Relaxed point defects in Y2SiO5 (C2/c)

Each is one defect in a periodic cell, named by the atoms that it adds and removes. Nearby atoms may have rearranged, and its site needn't be the most stable one. Unless it was free, the lattice is the bulk crystal's, which may come from another functional.

One interstitial Al atom (AlO60Si12Y24, charge +3), loosely relaxed in r2SCAN:
97
Lattice="-5.5571 0 8.8217 -7.2155 10.1085 -0.0011 -7.2155 -10.1085 -0.0011" pbc="T T T"
Y -7.854 5.056 0.236
Y -7.9 -8.517 0.321
Y -7.887 -2.129 0.34
O -3.359 -2.76 0.523
Al -8.513 0.792 0.477
O -3.42 3.857 0.522
O -10.244 0.534 0.656
O -8.177 2.455 0.788
O -8.033 -4.216 0.882
O -8.028 9.431 0.919
O -6.643 6.761 1.232
O -6.599 -6.845 1.263
O -7.138 -0.014 1.3
Y -2.985 -0.732 1.43
O -5.199 -4.443 1.539
Y -10.232 -4.255 1.492
O -12.427 -0.842 1.519
Y -10.424 2.881 1.519
O -9.832 4.984 1.509
O -9.922 -1.944 1.55
O -2.68 1.505 1.559
O -5.266 2.263 1.568
Si -3.716 2.77 1.691
Si -10.905 6.241 1.661
Si -10.86 -0.617 1.756
O -4.847 -0.849 2.739
Si -6.437 -0.641 2.721
O -7.237 4.734 2.662
Si -6.309 6.096 2.679
O -7.245 -2.057 2.765
O -14.496 1.356 2.833
Si -13.533 2.666 2.751
O -11.964 -4.314 2.927
Y -7.023 -4.328 2.965
Y -14.291 -0.888 2.961
O -11.966 2.316 2.957
Y -7.058 2.516 2.973
O -10.533 -6.711 3.137
O -10.52 6.816 3.136
O -10.436 -0.053 3.211
O -9.189 2.829 3.407
O -9.14 -4.03 3.488
O -9.203 9.508 3.48
O -14.119 -3.035 3.845
O -6.93 0.384 3.873
O -14.019 3.721 3.887
Y -9.263 -8.426 4.07
Y -9.226 -1.778 4.116
Y -9.199 5.151 4.077
Y -10.661 -5.023 4.73
Y -10.592 1.721 4.705
Y -10.726 8.488 4.684
O -6.049 -3.915 4.963
O -6.104 2.815 4.957
O -13.323 -0.574 5.117
O -10.841 -9.435 5.293
O -10.83 -2.742 5.287
O -10.782 4.097 5.256
O -9.487 -6.747 5.675
O -9.493 -0.081 5.714
O -9.491 6.806 5.699
Y -12.978 -2.696 5.795
Y -12.908 4.13 5.825
O -5.465 -1.497 5.948
Y -5.782 0.751 5.854
O -7.965 4.451 5.896
O -12.611 -4.935 6.006
O -8.007 -2.414 5.977
O -15.229 1.087 5.959
O -12.571 1.825 6.008
Si -13.668 -6.189 6.102
Si -6.446 -2.816 6.097
Si -13.699 0.628 6.132
O -9.83 2.072 7.032
Si -9.036 -6.103 7.103
Si -16.269 -2.674 7.146
Si -9.057 0.615 7.11
O -9.959 -4.751 7.207
Y -9.842 -2.458 7.316
O -14.68 -2.373 7.288
O -17.193 -1.329 7.268
Y -17.097 0.912 7.283
O -14.672 4.287 7.279
Y -9.75 4.378 7.266
O -7.486 0.775 7.357
O -13.33 -6.805 7.574
O -13.225 6.722 7.567
O -13.456 0.238 7.757
O -11.944 -9.486 7.883
O -11.937 -2.845 7.866
O -11.867 3.925 7.924
O -16.725 -3.735 8.296
O -9.82 -0.202 8.316
O -16.803 2.981 8.266
Y -11.604 1.762 8.351
Y -11.94 -5.174 8.475
Y -12.008 8.473 8.507

One interstitial Al atom (AlO60Si12Y24, charge +1), loosely relaxed in r2SCAN:
97
Lattice="-5.5571 0 8.8217 -7.2155 10.1085 -0.0011 -7.2155 -10.1085 -0.0011" pbc="T T T"
Y -7.936 -8.427 0.283
Y -8.011 5.081 0.26
Y -7.982 -1.669 0.382
O -3.147 3.777 0.486
O -3.191 -2.981 0.551
O -10.56 0.412 0.64
O -8.084 -3.968 0.902
O -7.974 2.83 0.946
O -8.061 9.502 0.879
O -6.454 -0.088 1.1
O -6.739 -6.695 1.246
O -6.756 6.719 1.199
Y -10.2 -4.251 1.401
Y -2.951 -0.849 1.388
O -5.202 2.411 1.408
Y -10.108 2.472 1.422
O -5.255 -4.368 1.507
O -12.568 -1.062 1.463
O -2.698 1.398 1.532
Si -3.633 2.729 1.628
O -10.052 -1.989 1.663
O -9.944 4.752 1.661
Si -10.911 6.091 1.709
Si -11.034 -0.662 1.77
Si -6.223 -0.605 2.621
Si -13.507 2.807 2.689
Si -6.331 6.2 2.682
O -12.025 -4.454 2.799
O -7.126 -1.97 2.779
O -14.475 1.485 2.827
O -11.929 2.44 2.813
Y -7.02 -4.216 2.914
O -4.664 -0.899 2.897
Y -6.755 2.855 2.874
O -7.375 4.935 2.894
Y -14.228 -0.756 2.957
O -10.554 -6.806 3.119
O -10.546 6.717 3.171
O -10.929 -0.137 3.319
O -9.206 -4.148 3.463
O -9.158 9.458 3.469
Al -8.551 0.629 3.57
O -9.013 2.391 3.576
O -6.661 0.618 3.723
O -13.871 -2.807 3.819
O -13.91 3.854 3.864
Y -9.38 -1.974 3.978
Y -9.293 -8.482 4.093
Y -9.328 5.05 4.13
Y -10.814 -5.088 4.704
Y -10.711 8.475 4.701
Y -11.004 1.717 4.766
O -6.02 -3.779 4.915
O -13.265 -0.388 5.046
O -5.917 3.011 4.952
O -10.807 -9.478 5.324
O -10.868 -2.794 5.342
O -10.851 3.95 5.265
O -9.219 0.243 5.352
O -9.52 -6.73 5.623
O -9.446 6.744 5.62
Y -12.984 -2.49 5.9
O -8.095 -2.399 5.86
O -5.572 -1.368 5.941
Y -5.671 0.899 5.864
O -15.335 1.003 5.949
Y -12.986 4.306 5.875
O -8.061 4.295 5.927
O -12.785 -4.738 6.017
Si -6.518 -2.709 6.036
Si -13.698 -6.094 6.116
O -12.832 1.995 6.084
Si -13.789 0.65 6.175
Si -9.007 0.642 6.961
Si -9.113 -6.171 7.1
Si -16.316 -2.787 7.111
O -10.139 1.836 7.134
O -17.332 -1.495 7.208
O -7.495 1.128 7.206
O -14.783 4.394 7.245
O -10.128 -4.887 7.258
O -14.773 -2.359 7.312
Y -9.812 -2.645 7.365
Y -17.032 0.762 7.408
Y -9.829 4.136 7.355
O -13.344 6.778 7.5
O -13.265 -6.702 7.561
O -13.446 0.09 7.662
O -11.956 -9.443 7.893
O -11.96 -2.663 7.932
O -11.96 4.07 7.891
O -9.378 -0.539 8.009
O -16.756 -3.897 8.218
O -16.664 2.834 8.247
Y -12.107 -4.962 8.502
Y -12.101 1.735 8.486
Y -12.122 8.468 8.478

One interstitial Al atom (AlO60Si12Y24, charge -1), loosely relaxed in r2SCAN:
97
Lattice="-5.5571 0 8.8217 -7.2155 10.1085 -0.0011 -7.2155 -10.1085 -0.0011" pbc="T T T"
Y -8.05 -8.364 0.299
O -9.741 -6.76 0.259
Y -7.989 -1.773 0.306
Y -8.146 5.209 0.372
O -10.426 0.393 0.531
O -3.146 -2.996 0.57
O -8.053 -4.024 0.918
O -8.093 2.728 0.901
Al -5.573 4.296 0.919
O -8.112 9.6 0.878
O -6.72 -0.055 1.202
O -6.689 -6.728 1.256
Y -10.189 -4.344 1.489
O -5.295 -4.299 1.505
O -12.493 -0.974 1.502
Y -2.985 -0.832 1.473
O -5.278 2.433 1.484
Y -10.202 2.475 1.455
Si -3.593 2.894 1.482
O -7.119 7.031 1.495
O -9.982 -2.014 1.565
Si -10.917 -0.67 1.671
O -2.894 1.38 1.735
O -10.031 4.751 1.656
Si -10.948 6.115 1.719
Si -6.335 -0.569 2.709
Si -13.541 2.77 2.725
Si -6.421 6.151 2.747
O -10.336 -6.514 2.921
O -7.312 -1.891 2.861
O -4.785 -0.999 2.868
Y -14.292 -0.879 2.932
O -14.567 1.492 2.852
O -11.992 2.312 2.856
O -12.004 -4.168 2.958
Y -7.034 -4.178 2.976
Y -7.111 2.685 2.971
O -10.513 -0.059 3.131
O -10.601 6.714 3.188
O -7.447 4.951 3.263
O -9.148 -3.987 3.541
O -9.234 2.668 3.515
O -9.202 9.426 3.51
O -6.738 0.56 3.812
O -13.906 -2.808 3.949
O -13.858 3.879 3.883
Y -9.361 -8.445 4.021
Y -9.295 -1.745 4.103
Y -9.405 5.011 4.168
Y -10.755 -4.982 4.685
Y -10.798 1.655 4.711
Y -10.767 8.458 4.723
O -5.835 3.02 4.825
O -13.166 -0.343 4.898
O -5.966 -3.784 4.974
O -10.834 -9.479 5.306
O -10.795 -2.735 5.366
O -10.807 3.905 5.423
O -9.509 -6.714 5.599
O -9.525 -0.018 5.633
O -9.516 6.747 5.643
Y -12.932 -2.446 5.863
Y -5.72 0.939 5.869
O -15.291 0.964 5.898
O -7.945 4.247 5.941
Y -12.893 4.257 5.946
Si -13.569 -6.113 6.027
O -12.705 -4.729 6.03
O -8.033 -2.411 5.973
O -5.541 -1.371 6.009
Si -6.459 -2.726 6.11
Si -13.724 0.636 6.069
O -12.778 1.984 6.081
Si -9.087 -6.168 7.081
Si -16.302 -2.806 7.115
Si -9.103 0.542 7.103
O -14.749 -2.371 7.237
O -7.557 0.992 7.201
O -14.745 4.366 7.24
O -10.069 -4.861 7.269
O -17.309 -1.509 7.285
O -10.137 1.809 7.293
O -13.054 -6.842 7.396
Y -9.807 -2.615 7.394
Y -17.037 0.77 7.354
Y -9.572 4.009 7.397
O -13.33 -0.041 7.51
O -13.245 6.759 7.565
O -11.954 -9.454 7.908
O -11.941 -2.724 7.952
O -11.847 4.008 8.044
O -16.618 -3.954 8.219
O -9.47 -0.557 8.244
O -16.684 2.838 8.217
Y -12.083 -5.028 8.501
Y -12.153 1.636 8.5
Y -12.136 8.558 8.53

One interstitial Al atom (AlO60Si12Y24, atomic moments summing to 0.6 μB), loosely relaxed in r2SCAN:
97
Lattice="-5.5571 0 8.8217 -7.2155 10.1085 -0.0011 -7.2155 -10.1085 -0.0011" pbc="T T T"
Y -8.053 -8.372 0.296
Y -8.004 -1.767 0.318
O -2.66 3.346 0.298
Y -8.199 5.214 0.353
O -10.409 0.38 0.528
O -3.112 -3.045 0.552
Al -5.576 4.297 0.837
O -8.084 -4.028 0.914
O -8.058 2.751 0.914
O -8.097 9.58 0.893
O -6.712 -6.727 1.25
O -6.726 -0.014 1.223
O -5.234 2.493 1.412
Y -10.233 -4.319 1.498
O -5.3 -4.293 1.505
O -12.494 -0.956 1.521
Y -2.963 -0.893 1.492
Y -10.192 2.458 1.457
O -7.004 6.956 1.459
O -9.997 -2.019 1.579
Si -3.569 2.792 1.557
Si -10.915 -0.665 1.679
O -10.036 4.731 1.672
Si -10.951 6.098 1.717
O -2.867 1.326 1.793
Si -6.331 -0.585 2.707
Si -13.539 2.78 2.717
O -7.323 -1.894 2.837
O -11.99 2.32 2.844
Si -6.431 6.248 2.841
O -10.399 -6.52 2.935
O -4.783 -1.018 2.859
Y -14.285 -0.804 2.949
O -14.564 1.502 2.86
Y -7.058 -4.178 2.969
O -12.044 -4.107 3.02
Y -7.121 2.597 2.992
O -10.495 -0.039 3.127
O -7.373 4.911 3.089
O -10.569 6.726 3.164
O -9.169 -3.991 3.545
O -9.212 2.661 3.519
O -9.192 9.425 3.527
O -6.724 0.528 3.832
O -13.86 3.886 3.875
O -14.049 -2.777 4.003
Y -9.346 -8.46 4.064
Y -9.296 -1.743 4.11
Y -9.358 5.016 4.129
Y -10.753 -4.973 4.715
Y -10.799 1.651 4.713
Y -10.765 8.446 4.729
O -5.84 3.002 4.832
O -13.129 -0.328 4.892
O -5.973 -3.773 4.968
O -10.831 -9.487 5.322
O -10.796 -2.728 5.379
O -10.798 3.932 5.382
O -9.506 -6.721 5.606
O -9.525 -0.022 5.644
O -9.503 6.739 5.628
Y -12.923 -2.431 5.884
O -15.279 0.948 5.901
Y -5.719 0.92 5.884
Y -12.898 4.269 5.915
O -7.945 4.262 5.876
Si -13.573 -6.111 6.017
O -12.716 -4.723 6.02
O -8.036 -2.404 5.975
O -5.536 -1.374 6.023
Si -6.463 -2.723 6.114
Si -13.709 0.637 6.065
O -12.778 1.994 6.083
Si -9.09 -6.168 7.087
Si -16.283 -2.804 7.095
Si -9.106 0.545 7.113
O -14.739 -2.343 7.228
O -7.561 1.002 7.217
O -14.749 4.381 7.241
O -10.082 -4.866 7.263
O -17.306 -1.518 7.277
O -10.138 1.821 7.273
Y -9.571 4.032 7.326
O -13.117 -6.814 7.418
Y -9.807 -2.611 7.399
Y -17.032 0.762 7.367
O -13.307 -0.049 7.5
O -13.255 6.762 7.572
O -11.956 -9.443 7.925
O -11.949 -2.718 7.961
O -11.865 4.011 8.012
O -16.57 -3.963 8.19
O -16.667 2.833 8.224
O -9.466 -0.547 8.267
Y -12.102 -5.016 8.503
Y -12.152 1.63 8.47
Y -12.117 8.547 8.534

One interstitial Al atom (AlO60Si12Y24, charge +2, atomic moments summing to 0.6 μB), loosely relaxed in r2SCAN:
97
Lattice="-5.5571 0 8.8217 -7.2155 10.1085 -0.0011 -7.2155 -10.1085 -0.0011" pbc="T T T"
Y -7.948 -8.426 0.296
Y -7.964 -1.734 0.304
Y -7.998 5.107 0.28
O -3.156 -2.993 0.53
O -3.192 3.762 0.493
O -10.381 0.409 0.58
O -8.082 -3.995 0.882
O -8.02 2.827 0.94
O -8.046 9.501 0.891
O -6.688 -0.026 1.181
O -6.725 6.771 1.229
O -6.739 -6.687 1.255
Y -10.194 -4.284 1.401
Y -2.953 -0.862 1.401
O -5.238 2.367 1.423
Y -10.16 2.529 1.408
O -5.244 -4.358 1.472
O -2.717 1.387 1.532
O -12.472 -0.933 1.558
Si -3.671 2.705 1.633
O -9.991 -1.996 1.656
Si -10.902 -0.627 1.721
O -9.943 4.765 1.696
Si -10.906 6.106 1.696
Si -6.309 -0.607 2.648
Si -13.523 2.79 2.693
Si -6.321 6.208 2.704
O -12.007 -4.412 2.824
O -7.176 -1.993 2.778
O -14.514 1.487 2.815
O -11.956 2.368 2.807
Y -6.992 -4.253 2.884
O -4.735 -0.847 2.872
Y -6.813 2.81 2.874
O -7.362 4.93 2.873
Y -14.259 -0.762 2.951
O -10.589 -6.824 3.122
O -10.561 6.767 3.147
O -10.497 0.01 3.207
O -9.18 -4.208 3.461
O -9.024 2.297 3.514
O -9.187 9.459 3.466
O -13.905 -2.808 3.845
Al -8.679 0.573 3.754
O -6.815 0.573 3.768
O -13.875 3.846 3.874
Y -9.327 -2.091 4.001
Y -9.309 -8.49 4.079
Y -9.325 5.112 4.131
Y -10.822 -5.127 4.71
Y -10.753 8.495 4.696
Y -11.058 1.761 4.796
O -6.021 -3.757 4.904
O -13.101 -0.31 4.941
O -5.937 3.003 4.933
O -10.848 3.952 5.241
O -10.823 -9.472 5.329
O -10.85 -2.815 5.326
O -9.305 0.24 5.434
O -9.484 -6.764 5.626
O -9.499 6.764 5.623
Y -12.948 -2.47 5.882
O -8.079 -2.394 5.891
O -5.569 -1.345 5.942
O -15.301 0.895 5.898
Y -5.685 0.917 5.898
Y -12.996 4.344 5.895
O -8.075 4.3 5.903
O -12.793 -4.741 6.006
Si -6.495 -2.696 6.047
Si -13.712 -6.094 6.096
Si -13.735 0.632 6.117
O -12.866 2.038 6.102
Si -9.054 0.649 7.03
Si -9.107 -6.167 7.096
Si -16.319 -2.779 7.106
O -10.137 -4.895 7.221
O -17.319 -1.478 7.245
O -7.525 1.1 7.24
O -10.163 1.862 7.179
O -14.766 -2.366 7.257
O -14.786 4.417 7.271
Y -9.802 -2.651 7.369
Y -17.009 0.771 7.375
Y -9.834 4.15 7.356
O -13.28 -6.723 7.536
O -13.294 6.787 7.501
O -13.333 0.005 7.56
O -11.939 -9.435 7.91
O -11.943 -2.697 7.915
O -11.965 4.086 7.905
O -9.446 -0.532 8.069
O -16.733 -3.889 8.222
O -16.683 2.843 8.243
Y -12.108 -4.986 8.477
Y -12.139 1.742 8.484
Y -12.083 8.486 8.505
